Relaxed structures: F-43m ErNiSb(110) on Pnma BaCu2S2(100)

3 cells of ErNiSb(110) on 2 of BaCu2S2(100), with [1-1-2] along [010]; the film is strained by +4.6% and −4.7% in the plane and +0.4% along its normal. The learned potential PET-MAD placed the film on the substrate, for up to three pairs of terminations. DFT then relaxed up to 6 Å on each side of the interface, with the rest of the substrate held and the rest of the film rigid, and the same atoms of each slab alone.

The interface (20 Ba, 40 Cu, 30 Er, 30 Ni, 40 S and 30 Sb atoms), relaxed in r2SCAN+rVV10:
190
Lattice="8.0061 0 0 0 10.3203 0 0 0 57.6" pbc="T T F"
S 2.999 4.749 6.655
S 7.002 4.749 6.655
Ba 0.996 6.804 7.353
Ba 4.999 6.804 7.353
Ba 3.003 1.928 7.677
Ba 7.006 1.928 7.677
S 0.999 9.922 8.213
S 5.003 9.922 8.213
Cu 2.989 4.747 8.971
Cu 6.992 4.747 8.971
Cu 3.001 9.119 9.117
Cu 7.004 9.119 9.117
S 1.002 3.42 9.653
S 5.005 3.42 9.653
S 3.002 6.901 9.926
S 7.005 6.901 9.926
Cu 1.001 1.106 10.262
Cu 5.004 1.106 10.262
Cu 0.989 5.642 10.532
Cu 4.992 5.642 10.532
S 3.002 0.397 11.194
S 7.005 0.397 11.194
Ba 1 8.5 11.936
Ba 5.003 8.5 11.936
Ba 3.002 3.335 12.132
Ba 7.005 3.335 12.132
S 1.001 5.578 12.895
S 5.004 5.578 12.895
Cu 3.002 0.453 13.586
Cu 7.005 0.453 13.586
Cu 3.002 6.324 13.827
Cu 7.005 6.324 13.827
S 1.001 1.728 14.161
S 5.004 1.728 14.161
S 3.002 8.592 14.517
S 7.005 8.592 14.517
Cu 1.001 3.996 14.852
Cu 5.004 3.996 14.852
Cu 1.001 9.867 15.093
Cu 5.004 9.867 15.093
S 3.002 4.742 15.784
S 7.005 4.742 15.784
Ba 1.001 6.986 16.546
Ba 5.004 6.986 16.546
Ba 3.002 1.825 16.727
Ba 7.005 1.825 16.727
S 1.001 9.902 17.489
S 5.004 9.902 17.489
Cu 3.002 4.707 18.18
Cu 7.005 4.707 18.18
Cu 3.002 9.156 18.421
Cu 7.005 9.156 18.421
S 1.001 3.432 18.756
S 5.004 3.432 18.756
S 3.002 6.888 19.111
S 7.005 6.888 19.111
Cu 1.001 1.164 19.446
Cu 5.004 1.164 19.446
Cu 1.001 5.613 19.687
Cu 5.004 5.613 19.687
S 3.002 0.418 20.378
S 7.005 0.418 20.378
Ba 1.001 8.495 21.14
Ba 5.004 8.495 21.14
Ba 3.002 3.335 21.321
Ba 7.005 3.335 21.321
S 1.001 5.578 22.083
S 5.004 5.578 22.083
Cu 3.002 0.453 22.774
Cu 7.005 0.453 22.774
Cu 3.002 6.324 23.015
Cu 7.005 6.324 23.015
S 1.001 1.728 23.35
S 5.004 1.728 23.35
S 3.002 8.592 23.706
S 7.005 8.592 23.706
Cu 1.027 3.992 24.03
Cu 5.016 3.99 24.053
Cu 1.032 9.858 24.286
Cu 4.963 9.868 24.285
S 3.011 4.788 24.908
S 7.055 4.718 24.991
Ba 4.968 6.972 25.685
Ba 6.977 1.738 25.797
Ba 1.084 6.998 25.879
Ba 3.014 1.933 25.988
S 1.06 9.9 26.679
S 4.985 9.896 26.709
Cu 7.561 4.565 27.276
Cu 3.037 9.439 27.693
S 0.86 2.89 28.005
S 6.762 6.718 28.067
S 5.017 3.001 28.35
Cu 0.294 0.718 28.548
Cu 5.715 0.653 28.617
Cu 7.035 8.925 28.656
Cu 5.738 4.955 28.82
S 2.761 7.618 28.955
Cu 2.607 2.463 29.455
Cu 0.046 5.905 29.684
Er 7.23 2.829 30.272
Er 1.794 9.711 30.534
Ni 4.51 3.671 30.594
Ni 7.088 0.177 30.659
Er 4.398 6.469 30.677
Sb 4.379 1.011 30.836
Sb 1.843 4.552 30.902
Ni 1.702 7.117 30.984
Sb 7.248 8.031 31.104
Sb 5.757 4.425 32.807
Sb 0.367 1.01 32.861
Er 3.068 2.787 32.947
Ni 0.393 3.556 32.931
Ni 3.004 0.152 32.974
Ni 5.746 7.045 32.988
Sb 3.031 7.913 33.021
Er 5.655 9.707 33.031
Er 0.374 6.148 33.092
Er 7.033 2.771 35.132
Ni 7.062 0.155 35.184
Sb 4.338 1.011 35.204
Ni 4.404 3.58 35.163
Sb 1.714 4.411 35.206
Er 4.39 6.182 35.161
Ni 1.76 7.02 35.224
Sb 7.03 7.892 35.207
Er 1.675 9.663 35.175
Ni 3.061 0.141 37.395
Sb 0.368 0.996 37.394
Er 3.032 2.767 37.395
Ni 0.392 3.581 37.395
Sb 5.705 4.436 37.394
Er 0.363 6.207 37.395
Ni 5.729 7.021 37.395
Sb 3.036 7.876 37.394
Er 5.701 9.647 37.395
Ni 7.064 0.141 39.613
Sb 4.371 0.996 39.612
Er 7.035 2.767 39.613
Ni 4.395 3.581 39.613
Sb 1.702 4.436 39.612
Er 4.366 6.207 39.613
Ni 1.726 7.021 39.613
Sb 7.039 7.876 39.612
Er 1.698 9.647 39.613
Ni 3.061 0.141 41.831
Sb 0.368 0.996 41.83
Er 3.032 2.767 41.831
Ni 0.392 3.581 41.831
Sb 5.705 4.436 41.83
Er 0.363 6.207 41.831
Ni 5.729 7.021 41.831
Sb 3.036 7.876 41.83
Er 5.701 9.647 41.831
Ni 7.064 0.141 44.049
Sb 4.371 0.996 44.048
Er 7.035 2.767 44.049
Ni 4.395 3.581 44.049
Sb 1.702 4.436 44.048
Er 4.366 6.207 44.049
Ni 1.726 7.021 44.049
Sb 7.039 7.876 44.048
Er 1.698 9.647 44.049
Ni 3.061 0.141 46.267
Sb 0.368 0.996 46.266
Er 3.032 2.767 46.267
Ni 0.392 3.581 46.267
Sb 5.705 4.436 46.266
Er 0.363 6.207 46.267
Ni 5.729 7.021 46.267
Sb 3.036 7.876 46.266
Er 5.701 9.647 46.267
Ni 7.034 0.132 48.521
Sb 4.383 0.999 48.536
Er 7.025 2.769 48.509
Ni 4.365 3.572 48.521
Sb 1.715 4.439 48.536
Er 4.356 6.209 48.509
Ni 1.697 7.012 48.521
Sb 7.052 7.879 48.536
Er 1.687 9.649 48.509
Ni 2.998 0.13 50.58
Ni 0.33 3.57 50.58
Ni 5.667 7.01 50.58
Er 3.077 2.813 50.8
Er 0.408 6.253 50.8
Er 5.745 9.693 50.8
Sb 0.46 0.999 50.858
Sb 5.797 4.439 50.858
Sb 3.129 7.879 50.858

The strained slab of F-43m ErNiSb(110) alone (30 Er, 30 Ni and 30 Sb atoms), relaxed in r2SCAN+rVV10:
90
Lattice="8.0061 0 0 0 10.3203 0 0 0 33.6" pbc="T T F"
Sb 4.436 0.997 6.733
Sb 1.768 4.437 6.733
Sb 7.105 7.878 6.733
Er 7.061 2.784 6.855
Er 4.392 6.224 6.855
Er 1.724 9.665 6.855
Ni 7.054 0.141 7.053
Ni 4.386 3.581 7.053
Ni 1.717 7.021 7.053
Sb 0.398 1.037 9.044
Er 3.033 2.804 9.047
Sb 5.735 4.477 9.044
Er 0.364 6.244 9.047
Sb 3.066 7.917 9.044
Er 5.702 9.684 9.047
Ni 2.998 0.154 9.054
Ni 0.329 3.594 9.054
Ni 5.667 7.035 9.054
Ni 7.085 0.171 11.28
Sb 4.371 1.026 11.271
Er 7.042 2.788 11.269
Ni 4.416 3.611 11.28
Sb 1.702 4.466 11.271
Er 4.373 6.228 11.269
Ni 1.747 7.051 11.28
Sb 7.039 7.906 11.271
Er 1.705 9.668 11.269
Ni 3.071 0.172 13.487
Sb 0.378 1.027 13.485
Er 3.042 2.798 13.487
Ni 0.402 3.613 13.487
Sb 5.715 4.467 13.485
Er 0.373 6.238 13.487
Ni 5.739 7.053 13.487
Sb 3.046 7.907 13.485
Er 5.711 9.679 13.487
Ni 7.074 0.172 15.705
Sb 4.381 1.027 15.703
Er 7.045 2.798 15.705
Ni 4.405 3.613 15.705
Sb 1.712 4.467 15.703
Er 4.377 6.238 15.705
Ni 1.736 7.053 15.705
Sb 7.05 7.907 15.703
Er 1.708 9.679 15.705
Ni 3.071 0.172 17.923
Sb 0.378 1.027 17.921
Er 3.042 2.798 17.923
Ni 0.402 3.613 17.923
Sb 5.715 4.467 17.921
Er 0.373 6.238 17.923
Ni 5.739 7.053 17.923
Sb 3.046 7.907 17.921
Er 5.711 9.679 17.923
Ni 7.074 0.172 20.141
Sb 4.381 1.027 20.139
Er 7.045 2.798 20.141
Ni 4.405 3.613 20.141
Sb 1.712 4.467 20.139
Er 4.377 6.238 20.141
Ni 1.736 7.053 20.141
Sb 7.05 7.907 20.139
Er 1.708 9.679 20.141
Ni 3.071 0.172 22.359
Sb 0.378 1.027 22.357
Er 3.042 2.798 22.359
Ni 0.402 3.613 22.359
Sb 5.715 4.467 22.357
Er 0.373 6.238 22.359
Ni 5.739 7.053 22.359
Sb 3.046 7.907 22.357
Er 5.711 9.679 22.359
Ni 7.044 0.163 24.613
Sb 4.394 1.03 24.627
Er 7.035 2.8 24.601
Ni 4.376 3.603 24.613
Sb 1.725 4.47 24.627
Er 4.366 6.24 24.601
Ni 1.707 7.043 24.613
Sb 7.062 7.91 24.627
Er 1.698 9.68 24.601
Ni 3.008 0.161 26.671
Ni 0.34 3.601 26.671
Ni 5.677 7.041 26.671
Sb 0.47 1.03 26.949
Er 3.087 2.844 26.892
Sb 5.808 4.47 26.949
Er 0.418 6.284 26.892
Sb 3.139 7.91 26.949
Er 5.755 9.724 26.892

The interface (20 Ba, 40 Cu, 30 Er, 30 Ni, 40 S and 30 Sb atoms), relaxed in r2SCAN+rVV10:
190
Lattice="8.0061 0 0 0 10.3203 0 0 0 57.6" pbc="T T F"
Ba 2.999 3.756 6.624
Ba 7.002 3.756 6.624
S 1 5.883 7.095
S 5.003 5.883 7.095
Cu 3 6.907 7.475
Cu 7.003 6.907 7.475
Cu 3.002 0.653 8.032
Cu 7.005 0.653 8.032
S 0.999 1.858 8.102
S 5.002 1.858 8.102
S 3.005 8.803 8.664
S 7.008 8.803 8.664
Cu 0.998 4.135 9.007
Cu 5.001 4.135 9.007
Cu 1.003 9.844 9.248
Cu 5.006 9.844 9.248
S 3.001 4.71 9.962
S 7.004 4.71 9.962
Ba 0.999 7.029 10.545
Ba 5.002 7.029 10.545
Ba 3.001 1.825 10.942
Ba 7.004 1.825 10.942
S 1.001 9.932 11.636
S 5.004 9.932 11.636
Cu 3.002 4.707 12.291
Cu 7.005 4.707 12.291
Cu 3.002 9.156 12.533
Cu 7.005 9.156 12.533
S 1.001 3.432 12.867
S 5.004 3.432 12.867
S 3.002 6.888 13.223
S 7.005 6.888 13.223
Cu 1.001 1.164 13.557
Cu 5.004 1.164 13.557
Cu 1.001 5.613 13.798
Cu 5.004 5.613 13.798
S 3.002 0.418 14.49
S 7.005 0.418 14.49
Ba 1.001 8.495 15.252
Ba 5.004 8.495 15.252
Ba 3.002 3.335 15.432
Ba 7.005 3.335 15.432
S 1.001 5.578 16.195
S 5.004 5.578 16.195
Cu 3.002 0.453 16.886
Cu 7.005 0.453 16.886
Cu 3.002 6.324 17.127
Cu 7.005 6.324 17.127
S 1.001 1.728 17.461
S 5.004 1.728 17.461
S 3.002 8.592 17.817
S 7.005 8.592 17.817
Cu 1.001 3.996 18.151
Cu 5.004 3.996 18.151
Cu 1.001 9.867 18.393
Cu 5.004 9.867 18.393
S 3.002 4.742 19.084
S 7.005 4.742 19.084
Ba 1.001 6.986 19.846
Ba 5.004 6.986 19.846
Ba 3.002 1.825 20.026
Ba 7.005 1.825 20.026
S 1.001 9.902 20.789
S 5.004 9.902 20.789
Cu 3.002 4.707 21.48
Cu 7.005 4.707 21.48
Cu 3.002 9.156 21.721
Cu 7.005 9.156 21.721
S 1.001 3.432 22.055
S 5.004 3.432 22.055
S 3.002 6.888 22.411
S 7.005 6.888 22.411
Cu 1.001 1.164 22.746
Cu 5.004 1.164 22.746
Cu 1.001 5.613 22.987
Cu 5.004 5.613 22.987
S 3.005 0.388 23.546
S 7.005 0.408 23.531
Ba 5.096 8.573 24.423
Ba 0.975 8.625 24.469
Ba 2.948 3.177 24.61
Ba 7.017 3.161 24.72
S 5.056 5.475 25.365
S 0.97 5.567 25.454
Cu 3.042 6.321 25.817
Cu 6.952 6.195 26.512
S 0.75 1.253 26.681
S 4.952 1.43 26.681
S 3.162 8.512 26.65
Cu 6.841 0.023 26.873
Cu 2.897 0.486 26.869
S 6.579 8.232 27.601
Ba 4.542 4.166 28.148
Cu 0.205 2.912 28.201
Ba 1.378 7.277 28.453
Cu 4.439 9.26 28.501
S 7.369 4.984 28.697
Cu 0.342 0.499 28.845
Cu 5.76 1.126 28.802
S 2.237 2.633 29.338
Er 6.145 7.928 30.372
Er 3.599 0.871 30.696
Er 0.935 4.337 30.796
Ni 6.237 5.139 30.791
Ni 3.566 8.574 30.833
Ni 0.835 1.684 30.92
Sb 6.297 2.482 30.891
Sb 3.651 6.011 30.877
Sb 0.976 9.451 30.954
Ni 4.883 1.614 33.034
Er 4.887 4.254 33.008
Sb 7.503 5.969 32.955
Er 2.204 7.682 33.041
Ni 7.512 8.519 32.961
Sb 4.901 9.343 32.97
Er 7.519 0.814 33.091
Sb 2.219 2.476 33.059
Ni 2.259 5.063 33.06
Er 3.545 0.781 35.228
Er 0.853 4.26 35.214
Ni 6.226 5.07 35.236
Er 6.203 7.688 35.21
Ni 3.577 8.49 35.242
Sb 0.865 9.349 35.248
Ni 0.914 1.622 35.262
Sb 6.189 2.486 35.26
Sb 3.541 5.909 35.253
Sb 2.202 2.47 37.45
Sb 7.539 5.91 37.45
Sb 4.87 9.351 37.45
Er 7.535 0.801 37.451
Ni 4.895 1.615 37.451
Er 4.866 4.241 37.451
Ni 2.226 5.056 37.451
Er 2.197 7.681 37.451
Ni 7.563 8.496 37.451
Er 3.532 0.801 39.669
Ni 0.892 1.615 39.669
Sb 6.205 2.47 39.667
Er 0.863 4.241 39.669
Ni 6.229 5.056 39.669
Sb 3.536 5.91 39.667
Er 6.2 7.681 39.669
Ni 3.56 8.496 39.669
Sb 0.867 9.351 39.667
Er 7.535 0.801 41.887
Ni 4.895 1.615 41.887
Sb 2.202 2.47 41.886
Er 4.866 4.241 41.887
Ni 2.226 5.056 41.887
Sb 7.539 5.91 41.886
Er 2.197 7.681 41.887
Ni 7.563 8.496 41.887
Sb 4.87 9.351 41.886
Er 3.532 0.801 44.105
Ni 0.892 1.615 44.105
Sb 6.205 2.47 44.103
Er 0.863 4.241 44.105
Ni 6.229 5.056 44.105
Sb 3.536 5.91 44.103
Er 6.2 7.681 44.105
Ni 3.56 8.496 44.105
Sb 0.867 9.351 44.103
Er 7.535 0.801 46.323
Ni 4.895 1.615 46.323
Sb 2.202 2.47 46.322
Er 4.866 4.241 46.323
Ni 2.226 5.056 46.323
Sb 7.539 5.91 46.322
Er 2.197 7.681 46.323
Ni 7.563 8.496 46.323
Sb 4.87 9.351 46.322
Er 3.522 0.803 48.565
Ni 0.862 1.606 48.577
Sb 6.217 2.473 48.592
Er 0.853 4.243 48.565
Ni 6.2 5.046 48.577
Sb 3.549 5.913 48.592
Er 6.19 7.683 48.565
Ni 3.531 8.486 48.577
Sb 0.88 9.353 48.592
Ni 4.832 1.604 50.635
Ni 2.164 5.044 50.635
Ni 7.501 8.484 50.635
Er 7.58 0.847 50.856
Sb 2.294 2.473 50.913
Er 4.911 4.287 50.856
Sb 7.632 5.913 50.913
Er 2.242 7.727 50.856
Sb 4.963 9.353 50.913

The interface (20 Ba, 40 Cu, 30 Er, 30 Ni, 40 S and 30 Sb atoms), relaxed in r2SCAN+rVV10:
190
Lattice="8.0061 0 0 0 10.3203 0 0 0 57.6" pbc="T T F"
Cu 3 0.571 6.57
Cu 7.003 0.571 6.57
S 1 1.627 6.801
S 5.003 1.627 6.801
Cu 2.996 6.444 6.977
Cu 6.999 6.444 6.977
S 3.004 8.588 7.172
S 7.007 8.588 7.172
Cu 1.001 3.749 7.586
Cu 5.004 3.749 7.586
Cu 1.001 9.752 7.745
Cu 5.004 9.752 7.745
S 3.003 4.676 8.237
S 7.006 4.676 8.237
Ba 0.996 6.991 9.307
Ba 4.999 6.991 9.307
Ba 3.001 1.757 9.424
Ba 7.005 1.757 9.424
S 1 9.885 10.204
S 5.003 9.885 10.204
Cu 3.001 4.66 10.864
Cu 7.004 4.66 10.864
Cu 3.001 9.134 11.1
Cu 7.004 9.134 11.1
S 1.001 3.432 11.421
S 5.004 3.432 11.421
S 3.002 6.888 11.777
S 7.005 6.888 11.777
Cu 1.001 1.164 12.112
Cu 5.004 1.164 12.112
Cu 1.001 5.613 12.353
Cu 5.004 5.613 12.353
S 3.002 0.418 13.044
S 7.005 0.418 13.044
Ba 1.001 8.495 13.806
Ba 5.004 8.495 13.806
Ba 3.002 3.335 13.987
Ba 7.005 3.335 13.987
S 1.001 5.578 14.749
S 5.004 5.578 14.749
Cu 3.002 0.453 15.44
Cu 7.005 0.453 15.44
Cu 3.002 6.324 15.681
Cu 7.005 6.324 15.681
S 1.001 1.728 16.016
S 5.004 1.728 16.016
S 3.002 8.592 16.372
S 7.005 8.592 16.372
Cu 1.001 3.996 16.706
Cu 5.004 3.996 16.706
Cu 1.001 9.867 16.947
Cu 5.004 9.867 16.947
S 3.002 4.742 17.638
S 7.005 4.742 17.638
Ba 1.001 6.986 18.401
Ba 5.004 6.986 18.401
Ba 3.002 1.825 18.581
Ba 7.005 1.825 18.581
S 1.001 9.902 19.343
S 5.004 9.902 19.343
Cu 3.002 4.707 20.034
Cu 7.005 4.707 20.034
Cu 3.002 9.156 20.276
Cu 7.005 9.156 20.276
S 1.001 3.432 20.61
S 5.004 3.432 20.61
S 3.002 6.888 20.966
S 7.005 6.888 20.966
Cu 1.001 1.164 21.3
Cu 5.004 1.164 21.3
Cu 1.001 5.613 21.541
Cu 5.004 5.613 21.541
S 3.002 0.418 22.233
S 7.005 0.418 22.233
Ba 1.013 8.474 22.928
Ba 5.018 8.516 22.962
Ba 2.962 3.28 23.251
Ba 6.924 3.303 23.382
S 0.961 5.545 23.824
S 4.956 5.611 23.866
Cu 2.902 6.388 24.439
Cu 7.391 0.286 24.458
Cu 3.03 0.265 24.766
Cu 7.053 6.353 24.824
S 1.07 1.496 25.296
S 2.87 8.4 25.544
S 7.007 8.592 25.662
S 4.447 1.797 25.801
Cu 5.48 10.194 25.869
Cu 0.934 3.526 26.111
S 7.112 4.678 26.435
Cu 0.011 0.096 26.899
Ba 4.697 6.317 26.908
Cu 3.139 3.174 27.099
Ba 0.713 6.508 28.103
Ba 6.195 2.59 28.302
Ba 3.317 9.866 28.283
S 0.622 0.829 29.015
S 3.344 4.357 28.991
S 5.978 7.881 29.134
Er 2.203 2.516 30.728
Er 4.925 5.976 30.79
Er 7.545 9.384 30.783
Sb 7.612 4.355 30.865
Ni 2.219 5.175 30.877
Sb 2.275 7.795 30.899
Sb 4.908 0.9 30.963
Ni 7.557 1.726 30.978
Ni 4.842 8.628 31.008
Sb 3.527 4.349 33.043
Sb 0.868 0.914 33.064
Ni 3.512 1.793 33.064
Er 6.217 2.606 33.094
Ni 6.206 5.229 33.065
Er 0.87 6.031 33.07
Sb 6.193 7.801 33.09
Ni 0.854 8.654 33.081
Er 3.513 9.477 33.128
Sb 4.86 0.934 35.304
Ni 7.569 1.785 35.305
Er 2.193 2.6 35.283
Sb 7.532 4.373 35.301
Ni 2.228 5.218 35.289
Er 4.86 6.034 35.281
Sb 2.184 7.799 35.308
Ni 4.903 8.66 35.315
Er 7.535 9.482 35.288
Sb 0.864 0.928 37.508
Ni 3.557 1.783 37.509
Er 6.197 2.597 37.509
Sb 3.533 4.368 37.508
Ni 6.226 5.223 37.509
Er 0.86 6.037 37.509
Sb 6.201 7.808 37.508
Ni 0.888 8.663 37.509
Er 3.528 9.477 37.509
Sb 4.867 0.928 39.726
Ni 7.56 1.783 39.727
Er 2.194 2.597 39.727
Sb 7.536 4.368 39.726
Ni 2.222 5.223 39.727
Er 4.863 6.037 39.727
Sb 2.198 7.808 39.726
Ni 4.891 8.663 39.727
Er 7.531 9.477 39.727
Sb 0.864 0.928 41.944
Ni 3.557 1.783 41.945
Er 6.197 2.597 41.945
Sb 3.533 4.368 41.944
Ni 6.226 5.223 41.945
Er 0.86 6.037 41.945
Sb 6.201 7.808 41.944
Ni 0.888 8.663 41.945
Er 3.528 9.477 41.945
Sb 4.867 0.928 44.162
Ni 7.56 1.783 44.163
Er 2.194 2.597 44.163
Sb 7.536 4.368 44.162
Ni 2.222 5.223 44.163
Er 4.863 6.037 44.163
Sb 2.198 7.808 44.162
Ni 4.891 8.663 44.163
Er 7.531 9.477 44.163
Sb 0.864 0.928 46.38
Ni 3.557 1.783 46.381
Er 6.197 2.597 46.381
Sb 3.533 4.368 46.38
Ni 6.226 5.223 46.381
Er 0.86 6.037 46.381
Sb 6.201 7.808 46.38
Ni 0.888 8.663 46.381
Er 3.528 9.477 46.381
Ni 7.53 1.792 48.635
Er 2.184 2.596 48.623
Ni 2.193 5.233 48.635
Er 4.852 6.036 48.623
Ni 4.862 8.673 48.635
Er 7.521 9.476 48.623
Sb 4.88 0.925 48.65
Sb 7.548 4.365 48.65
Sb 2.211 7.806 48.65
Ni 3.494 1.795 50.694
Ni 6.163 5.235 50.694
Ni 0.826 8.675 50.694
Er 6.242 2.551 50.914
Er 0.904 5.991 50.914
Er 3.573 9.431 50.914
Sb 0.956 0.926 50.971
Sb 3.625 4.366 50.971
Sb 6.294 7.806 50.971
